Relaxed structures: amorphous SiO2/HfO2 with an oxide layer of 75% Yb and 25% Ca

Each slab has the added oxide between SiO2 below and HfO2 above. Learned potentials melted, quenched and relaxed it. DFT then relaxed only its middle, for up to 12 steps.

A slab (Ca2Hf24O107Si24Yb6), relaxed in r2SCAN:
163
Lattice="10.5 0 0 0 10.5 0 0 0 29" pbc="T T F"
O 5.556 5.339 5.375
O 2.915 6.08 5.402
O 3.831 10.454 5.414
O 4.749 7.971 5.496
O 6.627 9.704 5.518
O 1.243 9.675 5.649
O 7.293 3.114 5.927
Si 4.431 6.442 5.88
O 9.223 9.119 5.917
O 1.045 4.351 6.036
O 0.517 7.113 6.034
Si 5.069 9.499 5.954
Si 2.395 0.167 6.212
O 1.891 1.73 6.267
O 9.864 2.401 6.338
Si 1.555 5.878 6.291
Si 6.113 4.17 6.373
Si 0.204 8.68 6.426
Si 7.862 9.688 6.595
Si 0.844 2.901 6.772
O 4.822 3.277 6.846
Si 8.362 2.306 6.904
O 8.015 0.734 7.084
O 4.457 6.346 7.494
O 5.171 9.845 7.553
O 6.718 4.893 7.712
O 2.683 10.059 7.699
O 7.599 8.615 7.81
O 1.917 5.953 7.872
O 0.293 8.938 8.033
Si 4.509 2.993 8.425
O 8.348 3.036 8.375
O 0.941 3.118 8.385
Si 4.021 10.445 8.535
O 3.85 1.557 8.624
Si 3.371 5.82 8.557
Si 7.117 3.914 8.956
O 3.652 4.265 8.975
O 0.632 0.668 9.272
O 5.879 2.953 9.34
Si 7.651 8.974 9.417
Si 10.443 9.724 9.374
O 8.884 10.056 9.599
Si 0.811 2.204 9.725
O 7.766 4.936 10.027
O 3.497 6.45 10.052
O 8.325 7.627 10.107
O 6.428 9.685 10.127
O 3.535 10.134 10.086
O 6.006 6.778 10.432
O 10.043 2.758 10.537
O 0.448 8.812 10.618
O 2.168 2.069 10.653
Si 7.546 6.376 10.735
Si 2.841 0.666 11.162
Si 4.666 6.328 11.19
Ca 6.928 0.737 11.607
O 7.533 3.078 11.833
Si 9.139 2.759 11.882
O 5.11 4.991 12.038
O 1.699 10.458 12.11
O 4.056 0.981 12.203
Si 0.807 9.099 12.153
O 7.872 6.16 12.339
O 4.278 7.447 12.281
O 9.186 1.271 12.519
O 9.793 3.956 12.752
O 1.688 7.856 12.757
Hf 6.743 4.636 13.152
O 10.077 9.121 13.219
Si 3.193 7.852 13.372
Si 4.407 0.256 13.628
O 6.031 0.168 13.671
O 3.667 9.332 13.847
Yb 9.76 7.141 14.181
Si 10.099 4.09 14.338
Yb 9.915 0.625 14.396
O 0.704 5.296 14.419
O 6.889 3.142 14.558
O 3.219 6.801 14.595
O 6.24 5.664 14.822
O 4.18 1.28 14.859
O 0.069 2.662 14.884
O 8.806 4.881 14.971
O 1.303 0.122 15.358
O 8.08 0.567 15.418
Hf 6.203 1.456 15.399
O 8.613 7.815 15.72
Ca 2.246 2.185 15.788
O 0.752 7.567 15.871
O 3.185 4.26 15.984
Hf 1.946 5.806 15.954
Yb 4.915 6.94 15.989
Hf 7.207 4.445 16.345
O 3.435 8.491 16.705
Hf 1.62 9.35 16.749
Yb 7.747 9.508 16.825
O 5.79 2.962 16.852
O 6.005 0.36 17.122
O 6.108 8.127 17.217
O 0.424 5.442 17.3
O 5.633 5.507 17.411
Hf 9.702 7.091 17.404
O 10.11 9.29 17.351
O 8.162 5.768 17.59
O 3.545 2.127 17.749
O 0.777 2.254 17.718
O 8.119 3.097 17.719
O 2.92 5.985 17.838
Hf 4.086 4.065 17.91
Yb 4.538 9.421 18.38
O 2.448 10.315 18.356
O 8.181 8.072 18.625
Hf 6.361 1.907 18.667
Hf 6.68 6.745 18.721
O 8.181 0.737 18.784
Hf 9.631 2.402 18.782
Hf 2.142 1.75 19.098
Hf 1.391 5.488 19.116
O 2.593 3.856 19.29
O 0.214 7.302 19.286
Yb 9.464 9.586 19.308
O 5.477 3.657 19.402
O 5.23 0.584 19.597
O 0.217 0.774 19.64
O 10.443 4.049 19.613
O 5.176 7.643 19.577
O 1.519 2.271 21.204
O 6.769 2.271 21.203
O 1.52 5.771 21.207
O 6.77 5.773 21.204
O 1.523 9.266 21.209
O 6.77 9.269 21.205
O 4.242 2.279 21.398
O 9.491 2.27 21.397
O 4.241 5.782 21.4
O 9.492 5.774 21.401
O 4.242 9.277 21.4
O 9.494 9.271 21.4
Hf 0.108 0.522 21.687
Hf 5.357 0.527 21.686
Hf 0.107 4.022 21.687
Hf 5.357 4.03 21.686
Hf 0.111 7.523 21.692
Hf 5.359 7.528 21.689
Hf 2.772 2.277 22.788
Hf 8.02 2.27 22.787
Hf 2.771 5.778 22.792
Hf 8.022 5.772 22.789
Hf 2.774 9.275 22.793
Hf 8.023 9.271 22.789
O 1.476 0.527 23.162
O 3.918 0.529 23.211
O 6.724 0.525 23.161
O 9.167 0.521 23.211
O 1.476 4.028 23.162
O 3.918 4.029 23.212
O 6.726 4.026 23.161
O 9.167 4.02 23.21
O 1.48 7.522 23.168
O 3.923 7.53 23.219
O 6.73 7.523 23.163
O 9.172 7.523 23.217

A slab (Ca2Hf24O107Si24Yb6), relaxed in r2SCAN:
163
Lattice="10.5 0 0 0 10.5 0 0 0 29" pbc="T T F"
O 7.792 6.409 5.294
O 9.318 0.576 5.407
O 6.5 4.325 5.447
O 5.131 6.697 5.402
O 0.735 9.336 5.431
O 4.4 3.028 5.484
O 9.634 3.344 5.577
O 7.236 1.981 5.732
O 1.735 3.892 5.669
O 2.828 7.731 5.691
O 10.344 5.91 5.785
Si 6.416 5.857 5.868
Si 5.953 2.95 6.048
O 9.013 8.357 6.047
Si 8.843 1.992 6.067
Si 9.833 9.723 6.143
Si 0.259 4.372 6.188
Si 9.035 6.769 6.249
Si 2.049 9.017 6.288
Si 3.193 3.701 6.397
O 2.794 10.474 6.396
Si 3.943 6.858 6.504
O 3.531 5.275 6.878
O 3.059 2.506 7.519
O 6.294 5.914 7.497
O 9.304 1.963 7.636
O 5.747 2.725 7.637
Si 2.815 0.906 7.749
O 4.352 7.884 7.74
O 9.842 10.011 7.743
O 0.318 4.396 7.815
O 8.743 6.346 7.822
O 1.593 8.544 7.771
O 1.346 0.961 8.44
Si 10.226 0.905 8.47
O 3.918 0.04 8.634
Si 7.461 5.685 8.6
O 7.516 4.09 8.916
Si 6.588 2.66 8.995
Si 4.222 8.964 8.97
O 7.006 1.081 9.064
Si 0.789 4.794 9.34
O 1.431 6.311 9.265
Si 1.546 7.918 9.271
O 5.709 9.137 9.584
O 1.878 3.716 9.924
O 2.996 8.389 9.895
O 9.746 1.149 9.966
O 0.267 8.595 10.025
O 7.324 6.364 10.071
Si 6.714 10.309 10.085
O 8.119 9.52 10.244
O 9.989 4.775 10.268
O 6.164 2.957 10.555
Si 9.479 8.98 10.931
O 3.769 2.057 11.001
Yb 8.44 3.875 11.15
Si 2.311 2.843 11.255
O 6.043 0.514 11.407
Si 10.205 1.208 11.549
O 1.254 1.614 11.518
Si 5.267 1.976 11.637
Si 7.612 6.81 11.661
O 9.07 7.629 11.753
O 9.975 10.118 12.006
O 9.19 2.266 12.19
O 6.548 7.85 12.25
O 7.74 5.39 12.445
O 2.418 3.736 12.552
O 5.428 2.576 13.1
O 4.363 9.98 13.505
Hf 6.042 9.007 13.796
Ca 0.14 8.325 13.868
O 1.585 9.981 14.058
Yb 3.499 3.364 14.232
Ca 6.816 4.167 14.319
O 4.762 5.083 14.291
O 0.782 6.416 14.499
Si 3.116 10.282 14.504
O 7.498 10.082 14.564
O 2.953 1.363 14.966
O 5.809 7.711 15.155
O 9.445 1.33 15.497
O 9.836 9.36 15.748
Si 8.598 10.48 15.722
O 3.336 9.387 15.83
Yb 0.921 0.656 15.903
O 2.59 4.056 16.046
Hf 4.886 6.135 15.961
Hf 1.235 5.689 16.157
O 6.294 4.75 16.384
O 3.015 6.785 16.381
O 10.145 4.503 16.468
O 7.963 10.316 17.227
Hf 2.97 8.533 17.569
O 1.098 2.06 17.714
O 0.85 7.19 17.662
O 1.35 9.895 17.683
O 4.558 2.065 17.847
O 4.992 7.282 17.773
O 8.125 7.532 17.88
Yb 9.867 8.796 17.922
O 8.206 2.618 18.027
Hf 2.914 3.271 17.963
Hf 10.031 3.518 18.134
Yb 6.425 8.905 18.054
O 4.461 9.757 18.119
Yb 6.208 3.533 18.152
O 4.234 4.711 18.394
O 1.469 4.611 18.547
O 9.629 5.133 19.285
O 9.788 10.405 19.344
Hf 8.121 1.137 19.445
O 6.57 5.176 19.43
Hf 1.164 0.813 19.478
Hf 4.573 0.781 19.474
Hf 0.96 6.289 19.472
Hf 4.826 6.284 19.474
Hf 8.115 6.425 19.499
O 6.515 10.417 19.527
O 2.868 7.221 19.622
O 2.816 2.371 19.839
O 9.99 2.36 19.946
O 9.923 7.625 19.922
O 6.378 7.674 19.95
O 2.805 10.321 19.875
O 6.355 2.351 19.969
O 1.137 1.21 21.567
O 4.634 1.212 21.567
O 8.135 1.212 21.568
O 1.137 6.462 21.559
O 4.638 6.463 21.559
O 8.139 6.463 21.56
O 1.137 3.737 21.757
O 4.634 3.737 21.754
O 8.136 3.739 21.756
O 1.137 8.989 21.756
O 4.642 8.991 21.756
O 8.14 8.992 21.753
Hf 2.885 2.62 22.049
Hf 6.384 2.623 22.046
Hf 9.885 2.623 22.048
Hf 2.889 7.874 22.039
Hf 6.39 7.874 22.04
Hf 9.887 7.874 22.042
Hf 1.138 5.21 23.144
Hf 4.636 5.21 23.142
Hf 8.137 5.211 23.144
Hf 4.639 10.458 23.149
Hf 8.139 10.458 23.15
Hf 1.137 10.457 23.15
O 2.885 1.251 23.525
O 6.382 1.255 23.522
O 9.889 1.253 23.522
O 2.885 6.503 23.512
O 6.387 6.506 23.514
O 9.89 6.504 23.516
O 2.887 4.061 23.574
O 6.385 4.065 23.568
O 9.886 4.063 23.571
O 2.89 9.309 23.569
O 6.392 9.311 23.571
O 9.885 9.309 23.574

A slab (Ca2Hf24O107Si24Yb6), relaxed in r2SCAN:
163
Lattice="10.5 0 0 0 10.5 0 0 0 29" pbc="T T F"
O 3.676 7.601 5.309
O 3.082 10.198 5.442
O 5.307 5.463 5.524
O 2.122 2.226 5.605
O 2.661 4.949 5.599
O 0.123 4.007 5.8
O 5.762 9.239 5.815
Si 3.829 6.07 5.906
O 0.396 0.261 6.033
O 7.292 7.121 6.049
Si 4.127 9.036 5.988
O 7.866 4.524 6.058
O 8.358 9.813 6.112
Si 1.979 0.696 6.181
O 8.884 2.026 6.158
Si 1.704 3.715 6.162
Si 6.698 5.622 6.405
Si 9.169 3.607 6.483
Si 7.172 8.71 6.481
Si 9.377 0.523 6.611
O 3.804 6.419 7.489
O 4.008 9.13 7.604
O 2.336 0.606 7.776
O 1.901 3.538 7.764
O 6.119 5.39 7.956
O 9.402 3.874 8.068
O 7.287 8.563 8.115
O 9.405 0.626 8.238
O 8.967 6.445 8.351
Si 3.455 10.267 8.6
Si 4.685 5.792 8.68
Si 9.754 5.168 8.973
O 0.86 5.498 9.025
Si 8.414 7.812 9.026
O 4.608 0.813 9.122
O 7.098 0.955 9.088
Si 2.076 4.291 9.184
O 3.683 4.708 9.281
Si 8.627 1.08 9.584
O 4.91 7.023 9.682
O 9.648 8.469 9.828
Si 5.878 0.482 10.03
O 2.841 9.614 9.974
O 9.049 2.472 10.272
O 1.903 3.311 10.4
O 7.439 7.357 10.352
O 9.215 5.047 10.499
O 5.813 9.412 10.5
Si 5.87 7.823 10.654
O 8.714 0.074 10.849
Si 9.704 9.369 11.217
O 5.963 1.415 11.316
Si 9.209 3.632 11.368
O 0.682 9.909 11.402
Si 2.306 9.92 11.499
O 3.979 4.909 12.04
O 2.877 0.778 12.145
O 5.682 7.129 12.123
Yb 3.027 3.002 12.168
O 0.068 3.556 12.229
O 7.989 4.012 12.331
Yb 7.753 6.179 12.391
O 9.126 8.618 12.547
O 2.673 8.845 12.682
Si 5.811 1.283 12.919
Si 4.8 5.851 12.998
O 4.71 2.345 13.393
O 5.413 10.285 13.429
O 6.203 5.259 13.613
O 7.196 1.493 13.735
Si 0.376 4.199 13.711
O 0.661 5.777 13.806
O 1.849 3.477 14.001
O 3.992 6.506 14.213
Yb 2.003 7.463 14.175
O 8.23 7.026 14.256
Si 9.027 8.47 14.264
Hf 3.55 10.354 14.282
Yb 7.506 3.532 14.497
O 9.613 3.879 14.629
O 0.005 8.281 14.869
O 2.327 1.188 14.997
O 8.051 9.489 15.084
O 3.051 8.803 15.392
Si 2.258 2.716 15.46
Hf 6.682 0.456 15.573
Ca 5.958 6.41 15.72
O 4.75 0.107 15.917
Ca 9.567 5.882 15.871
O 3.614 3.349 16.07
O 7.547 4.945 16.06
O 7.216 2.226 16.214
O 1.004 3.027 16.414
Yb 3.843 9.043 17.432
O 5.983 7.858 17.507
O 6.583 10.438 17.615
O 5.557 5.222 17.727
O 9.311 7.462 17.668
O 2.109 7.663 17.656
Yb 7.343 3.749 17.84
O 2.025 10.228 17.782
O 9.522 4.668 17.921
O 2.266 5.082 17.871
O 9.366 10.047 17.857
Hf 4.007 3.909 17.953
Hf 0.526 8.785 18.143
Hf 7.695 8.761 18.127
Hf 0.797 3.695 18.258
O 5.425 2.605 18.466
O 2.664 2.657 18.772
O 0.334 2.008 19.21
O 7.817 2.055 19.181
Hf 6.033 0.95 19.283
Hf 5.722 6.435 19.343
O 4.066 7.568 19.335
Hf 9.288 0.813 19.41
Hf 2.208 0.861 19.365
Hf 9.284 6.127 19.375
Hf 2.347 6.444 19.353
O 4.135 0.035 19.558
O 0.496 7.42 19.613
O 7.567 7.41 19.579
O 7.543 4.936 19.776
O 4.066 5.013 19.834
O 0.6 4.931 19.907
O 0.574 10.048 19.868
O 7.588 10.029 19.863
O 2.325 0.829 21.476
O 5.825 0.831 21.47
O 9.316 0.831 21.472
O 2.327 6.08 21.48
O 5.829 6.083 21.482
O 9.318 6.081 21.484
O 2.329 3.551 21.669
O 5.826 3.554 21.674
O 9.325 3.555 21.672
O 2.328 8.801 21.671
O 5.831 8.801 21.674
O 9.327 8.801 21.671
Hf 0.578 4.668 21.961
Hf 4.078 4.668 21.962
Hf 7.576 4.671 21.965
Hf 0.577 9.916 21.957
Hf 4.08 9.915 21.955
Hf 7.577 9.917 21.956
Hf 2.327 2.079 23.059
Hf 5.826 2.077 23.058
Hf 9.324 2.08 23.058
Hf 2.329 7.331 23.063
Hf 5.83 7.33 23.068
Hf 9.327 7.331 23.067
O 0.57 0.783 23.428
O 4.079 0.781 23.428
O 7.572 0.784 23.43
O 0.579 6.034 23.435
O 4.078 6.033 23.437
O 7.575 6.034 23.446
O 0.578 3.224 23.481
O 4.075 3.223 23.488
O 7.575 3.226 23.488
O 0.578 8.477 23.486
O 4.078 8.476 23.486
O 7.58 8.479 23.49

A slab (Ca2Hf24O107Si24Yb6), relaxed in r2SCAN:
163
Lattice="10.5 0 0 0 10.5 0 0 0 29" pbc="T T F"
O 2.317 4.683 5.229
O 4.77 3.497 5.422
O 10.159 4.002 5.391
O 4.715 6.122 5.499
O 7.372 3.883 5.781
Si 3.841 4.795 5.821
O 1.594 2.268 6.002
Si 1.159 3.825 6.017
O 6.919 7.622 6.033
O 6.469 1.469 6.254
Si 6.066 3.047 6.305
Si 8.874 3.632 6.343
O 2.811 0.039 6.375
O 8.157 9.908 6.375
Si 5.41 7.195 6.509
O 8.982 2.022 6.636
O 4.389 8.449 6.577
O 9.612 7.793 6.789
Si 7.846 0.887 6.932
Si 8.081 8.376 6.917
Si 2.26 1.358 7.151
Si 3.17 9.232 7.268
O 3.602 4.779 7.42
O 1.856 8.238 7.435
O 1.033 4.197 7.604
O 8.996 4.578 7.665
O 5.712 3.369 7.877
Si 0.318 7.854 7.91
O 3.384 2.216 7.963
O 5.585 6.609 8.024
O 1.217 0.791 8.254
Si 4.162 3.597 8.362
O 7.768 0.681 8.517
Si 10.361 4.846 8.518
O 7.567 8.204 8.476
O 3.718 9.927 8.644
O 0.245 6.421 8.684
O 10.392 9.069 8.886
Si 6.733 6.983 9.162
Si 0.608 10.376 9.44
O 7.538 5.644 9.547
O 7.822 2.983 9.731
Si 7.636 1.437 9.929
O 4.094 3.991 9.896
O 9.912 4.396 10.001
Si 3.385 9.777 10.245
O 1.788 9.748 10.327
O 10.1 0.692 10.437
Si 8.285 4.443 10.351
O 6.294 7.696 10.53
O 3.934 8.457 10.971
O 2.056 5.25 11.073
O 3.852 0.533 11.175
O 6.901 0.894 11.173
Si 3.235 4.144 11.253
O 2.54 2.726 11.564
Si 5.3 8.024 11.747
O 8.012 4.52 11.895
Si 10.37 0.829 12.095
Si 2.861 1.32 12.264
O 0.204 6.988 12.259
Si 1.366 5.924 12.394
O 1.436 0.616 12.498
O 9.806 2.236 12.505
O 4.196 4.528 12.467
O 5.199 6.691 12.631
O 5.799 9.148 12.821
O 9.592 10.08 12.812
Yb 5.902 0.724 13.167
O 2.631 6.619 13.219
Yb 9.242 3.962 13.434
O 0.819 4.69 13.374
O 3.751 1.324 13.606
Si 4.046 5.801 13.557
O 7.715 1.018 14.137
Yb 9.919 7.492 14.131
Si 8.897 10.447 14.287
O 8.485 6.048 14.367
Ca 6.623 7.555 14.505
O 3.372 4.649 14.769
O 8.459 8.958 14.785
O 4.591 6.645 14.929
O 10.121 0.563 15.147
Hf 1.46 4.571 15.437
O 0.794 6.525 15.446
Ca 2.672 7.85 15.42
O 5.52 1.049 15.547
O 9.919 3.761 15.612
O 6.652 3.874 15.569
Yb 3.438 1.224 15.9
O 1.752 2.551 16.012
O 2.209 9.982 16.107
Yb 8.301 5.205 16.311
Yb 4.881 5.03 16.406
Hf 10.442 1.827 16.59
Hf 6.612 2.214 16.684
O 6.488 6.503 16.683
O 8.483 1.517 17.142
O 2.386 4.91 17.259
O 4.861 3.077 17.46
O 3.074 7.911 17.615
O 8.748 6.857 17.782
O 7.593 3.983 17.983
O 0.175 0.414 18.117
O 3.649 0.481 18.057
Hf 1.972 9.694 18.064
O 10.479 3.22 18.298
O 6.661 0.348 18.38
Hf 6.823 6.91 18.59
O 5.16 5.674 18.811
Hf 8.613 0.4 18.901
Hf 1.58 4.316 18.918
O 0.739 8.328 18.859
O 5.554 8.395 19.134
Hf 3.788 7.34 19.318
Hf 4.972 0.081 19.428
Hf 4.607 3.574 19.436
Hf 8.944 3.95 19.384
Hf 9.766 7.325 19.439
O 2.765 2.827 19.606
O 0.012 5.435 19.556
O 8.37 8.966 19.698
O 8.353 2.088 19.924
O 2.805 5.636 19.917
O 7.926 5.77 19.947
O 3.098 9.215 19.889
O 5.437 1.978 19.963
O 4.127 0.383 21.509
O 9.379 0.376 21.517
O 4.125 3.884 21.514
O 9.376 3.881 21.517
O 4.121 7.391 21.511
O 9.373 7.38 21.516
O 1.601 0.383 21.704
O 6.853 0.382 21.71
O 1.6 3.884 21.705
O 6.852 3.883 21.711
O 1.597 7.385 21.705
O 6.848 7.383 21.708
Hf 2.718 2.134 21.995
Hf 7.968 2.132 22.003
Hf 2.714 5.636 21.996
Hf 7.965 5.634 22.002
Hf 2.717 9.134 21.993
Hf 7.966 9.132 22.001
Hf 0.135 0.38 23.097
Hf 5.38 0.381 23.095
Hf 0.132 3.881 23.098
Hf 5.38 3.882 23.098
Hf 0.13 7.382 23.098
Hf 5.377 7.384 23.096
O 1.281 2.131 23.518
O 4.089 2.135 23.466
O 6.529 2.132 23.523
O 9.341 2.134 23.472
O 1.279 5.633 23.52
O 4.085 5.638 23.467
O 6.526 5.633 23.524
O 9.339 5.634 23.471
O 1.281 9.133 23.52
O 4.088 9.139 23.467
O 6.528 9.13 23.523
O 9.339 9.131 23.474

A slab (Ca2Hf24O107Si24Yb6), relaxed in r2SCAN:
163
Lattice="10.5 0 0 0 10.5 0 0 0 29" pbc="T T F"
O 1.498 8.148 5.14
O 9.318 9.075 5.242
O 4.139 8.991 5.269
O 6.758 9.815 5.509
O 3.448 6.298 5.56
Si 2.994 7.885 5.743
Si 0.307 8.926 5.931
O 0.81 10.486 6.034
Si 5.265 9.789 6.195
Si 8.231 9.89 6.168
O 5.073 0.924 6.37
O 8.931 0.849 6.559
O 4.364 3.748 6.6
O 0.397 2.699 6.812
Si 3.603 5.219 6.82
Si 0.012 1.104 6.922
Si 4.455 2.186 7.207
O 2.082 4.79 7.251
O 10.45 8.149 7.349
O 2.952 1.601 7.405
O 2.825 8.132 7.35
O 5.263 8.869 7.573
O 8.076 9.159 7.601
Si 1.056 3.74 7.921
O 4.382 6.175 7.928
O 8.307 6.559 8.02
Si 4.171 7.804 8.209
Si 9.045 8.014 8.179
O 0.596 0.721 8.42
O 5.297 2.321 8.606
Si 2.056 1.378 8.738
O 6.665 4.502 8.721
O 10.365 4.466 8.727
O 1.809 2.932 9.12
O 8.17 2.679 9.18
Si 7.488 5.785 9.161
Si 6.57 3.049 9.383
Si 9.319 3.755 9.811
O 4.178 7.992 9.806
O 9.268 8.197 9.766
O 2.79 0.585 9.969
O 6.557 6.821 9.951
O 8.491 5.148 10.299
Si 5.512 7.776 10.704
O 6.257 3.307 10.956
O 9.842 3.042 11.098
O 6.22 9.126 11.087
O 0.526 6.885 11.21
Si 9.765 7.93 11.268
Si 3.084 0.789 11.582
O 7.304 0.792 11.757
O 10.147 9.395 11.92
O 2.968 2.309 11.999
O 4.626 0.381 12.103
O 5.216 6.989 12.069
O 2.796 5.939 12.226
Si 6.207 10.273 12.236
Ca 7.309 5.522 12.424
O 8.708 7.353 12.375
O 2.043 10.309 12.434
Yb 8.565 2.223 12.545
Yb 4.866 2.993 12.47
Si 1.242 6.276 12.554
Si 0.45 10.398 12.912
Si 4.156 6.238 13.057
O 10.314 1.316 13.217
O 0.514 4.991 13.198
O 4.979 4.898 13.379
O 1.132 7.471 13.637
O 8.614 4.071 13.666
O 6.503 9.674 13.743
O 6.377 2.391 13.755
O 3.885 7.234 14.294
Yb 9.603 7.958 14.301
Si 9.902 4.742 14.382
O 0.405 9.733 14.414
Yb 2.467 8.97 14.534
O 9.439 6.098 15.093
O 2.629 0.452 15.254
Si 6.554 2.117 15.322
O 7.936 1.276 15.518
O 0.104 3.744 15.515
Ca 0.159 1.255 15.727
Hf 6.888 9.825 15.72
O 5.456 0.929 15.833
O 8.697 8.895 16.042
O 6.06 3.375 16.201
O 2.19 5.36 16.316
Yb 3.814 6.704 16.411
O 2.254 8.213 16.444
O 5.677 8.465 16.426
Hf 3.583 1.336 16.628
O 2.115 2.72 16.725
Si 1.272 4.122 16.675
O 10.067 1.895 17.87
O 4.493 5.266 17.921
Hf 9.198 8.861 18.037
O 0.443 10.008 17.985
O 7.418 10.13 17.955
O 3.393 10.384 17.987
Hf 5.752 3.727 18.135
O 0.357 4.472 18.051
O 7.548 4.797 18.162
O 3.877 7.718 18.351
Hf 1.99 8.645 18.405
O 4.49 2.19 18.451
O 0.104 7.462 18.485
Yb 5.79 8.677 18.57
O 7.227 2.356 18.669
Hf 9.046 3.379 18.664
O 7.804 7.622 18.757
Hf 0.344 0.911 19.56
Hf 7.546 0.724 19.691
Hf 3.592 0.925 19.748
O 1.975 1.971 19.721
Hf 0.664 5.818 19.652
Hf 7.3 5.994 19.745
Hf 3.916 6.119 19.701
O 2.128 7.187 19.869
O 9.168 9.938 19.985
O 5.704 4.582 20.133
O 9.229 4.95 20.13
O 5.657 7.141 20.057
O 2.129 9.921 20.14
O 5.684 10.309 20.079
O 9.228 2.086 20.203
O 2.289 4.754 20.153
O 0.443 0.635 21.794
O 3.928 0.628 21.788
O 7.448 0.63 21.794
O 0.445 5.884 21.789
O 3.945 5.88 21.792
O 7.426 5.883 21.794
O 0.439 3.361 21.991
O 3.937 3.351 21.975
O 7.433 3.357 21.981
O 0.443 8.607 21.981
O 3.941 8.603 21.983
O 7.445 8.607 21.991
Hf 2.191 4.474 22.272
Hf 5.683 4.477 22.276
Hf 9.186 4.472 22.274
Hf 2.192 9.725 22.274
Hf 5.691 9.718 22.273
Hf 9.195 9.726 22.28
Hf 0.439 1.889 23.378
Hf 3.935 1.888 23.37
Hf 7.436 1.891 23.372
Hf 0.443 7.141 23.372
Hf 3.94 7.137 23.376
Hf 7.44 7.136 23.378
O 2.187 0.597 23.75
O 5.686 0.597 23.736
O 2.193 5.847 23.744
O 9.188 5.847 23.74
O 9.193 0.598 23.751
O 2.193 3.039 23.8
O 5.683 3.037 23.8
O 9.181 3.038 23.8
O 5.686 5.845 23.754
O 2.19 8.289 23.802
O 5.69 8.287 23.803
O 9.195 8.287 23.803

A slab (Ca2Hf24O107Si24Yb6), relaxed in r2SCAN:
163
Lattice="10.5 0 0 0 10.5 0 0 0 29" pbc="T T F"
O 9.98 6.447 5.189
O 8.835 9.25 5.21
O 1.002 4.284 5.535
O 8.344 1.584 5.616
Si 9.176 7.733 5.827
O 8.813 4.104 5.931
O 4.013 0.08 5.991
O 3.7 4.014 5.952
Si 10.143 5.045 6.029
O 7.734 7.048 6.02
O 5.351 8.254 5.983
Si 8.335 0.041 6.139
O 2.123 1.965 6.056
O 6.27 3.27 6.201
Si 2.203 3.553 6.361
O 1.362 9.98 6.415
Si 7.845 2.907 6.452
O 6.756 10.362 6.478
Si 2.582 0.539 6.643
O 5.545 5.747 6.571
Si 5.262 9.753 6.607
Si 6.294 7.138 6.7
Si 5.084 4.227 6.769
O 10.095 8.07 7.124
O 9.394 0.018 7.394
Si 0.196 9.522 7.48
O 10.331 5.324 7.632
O 1.98 3.914 7.949
O 7.871 2.614 8.067
O 2.798 0.661 8.242
O 6.611 7.559 8.248
O 4.989 9.603 8.194
O 4.756 4.007 8.338
Si 0.583 4.335 8.678
O 10.26 2.956 8.851
O 0.914 9.46 8.928
Si 6.188 8.913 9.085
Si 8.832 2.318 9.337
Si 2.306 10.158 9.444
O 7.263 10.017 9.476
O 4.184 6.391 9.711
Si 4.587 4.782 9.812
O 9.272 0.869 9.871
O 0.845 5.067 10.095
O 3.017 8.805 10.065
O 7.83 2.842 10.477
O 5.58 8.455 10.474
O 1.911 0.683 10.594
O 3.302 4.229 10.649
Si 4.153 7.744 10.636
O 5.95 4.62 10.704
Si 8.344 10.305 10.687
Ca 0.356 7.672 10.986
O 9.074 8.916 11.026
Si 1.951 4.845 11.336
Si 6.863 3.531 11.57
Si 1.165 0.619 12.011
O 1.924 6.299 12.004
O 7.884 0.322 12.173
O 4.132 7.559 12.23
O 10.388 1.537 12.25
O 5.72 2.604 12.324
O 1.468 3.748 12.418
O 7.954 3.908 12.702
O 0.994 9.64 12.658
O 9.861 7.095 13.016
O 2.283 1.26 13.062
O 6.741 7.825 13.116
Yb 8.668 8.856 13.25
Si 5.172 8.106 13.376
Yb 8.823 1.812 13.535
O 4.92 9.719 13.547
Si 2.087 2.829 13.601
Si 5.154 2.857 13.852
O 3.593 3.298 13.898
Ca 7.791 5.893 13.874
Yb 1.193 6.889 14.03
O 6.03 3.974 14.55
O 9.452 10.477 14.567
O 4.658 7.434 14.745
Hf 1.287 0.057 14.759
O 5.363 1.492 14.756
O 1.06 2.474 14.814
Si 4.721 10.492 14.957
O 1.273 5.163 15.101
O 0.885 8.675 15.199
O 3.163 0.138 15.384
O 8.523 7.952 15.42
O 9.029 5.114 15.621
O 8.944 2.578 15.816
Hf 0.127 3.983 16.11
O 6.76 6.003 16.085
O 5.543 9.821 16.207
Yb 7.193 3.871 16.267
Hf 9.624 9.25 16.36
Hf 5.655 7.625 16.476
O 0.566 0.374 16.627
Hf 8.671 6.357 17.202
O 10.209 7.811 17.63
O 4.216 7.526 17.718
Yb 9.096 1.528 17.848
O 6.972 2.286 17.8
O 0.548 2.678 17.76
O 7.224 7.683 17.833
O 3.544 2.336 17.862
O 10.332 5.077 17.886
O 8.456 10.024 17.924
Yb 5.2 0.942 17.997
Hf 1.868 1.055 18.207
O 7.841 4.811 18.194
O 3.284 10.212 18.458
O 5.342 4.646 19.127
O 0.449 10.448 19.143
O 5.682 9.924 19.281
Hf 3.734 3.619 19.446
Hf 0.466 3.87 19.419
Hf 0.306 8.549 19.447
Hf 3.972 8.54 19.37
Hf 6.97 3.565 19.462
O 2.158 4.798 19.451
Hf 7.239 8.744 19.46
O 9.022 2.633 19.762
O 1.915 2.242 19.925
O 5.424 2.208 19.944
O 2.081 7.804 19.894
O 5.652 7.557 20.031
O 9.023 7.731 19.986
O 0.271 3.538 21.562
O 3.77 3.536 21.566
O 7.274 3.541 21.568
O 0.276 8.787 21.575
O 3.785 8.79 21.573
O 7.28 8.792 21.578
O 0.276 1.013 21.757
O 3.776 1.014 21.763
O 7.276 1.018 21.77
O 0.276 6.266 21.761
O 3.776 6.267 21.761
O 7.276 6.268 21.768
Hf 2.025 2.132 22.047
Hf 5.525 2.132 22.054
Hf 9.027 2.133 22.051
Hf 2.027 7.383 22.056
Hf 5.528 7.384 22.06
Hf 9.028 7.386 22.061
Hf 0.274 4.796 23.145
Hf 3.772 4.797 23.147
Hf 7.274 4.797 23.152
Hf 3.777 10.048 23.155
Hf 7.278 10.05 23.159
Hf 0.278 10.05 23.153
O 2.023 3.507 23.516
O 5.523 3.507 23.521
O 9.025 3.508 23.52
O 2.03 8.758 23.525
O 5.528 8.76 23.529
O 9.028 8.759 23.533
O 2.024 0.7 23.578
O 5.524 0.7 23.583
O 9.031 0.701 23.58
O 2.025 5.946 23.576
O 5.522 5.946 23.583
O 9.027 5.947 23.581
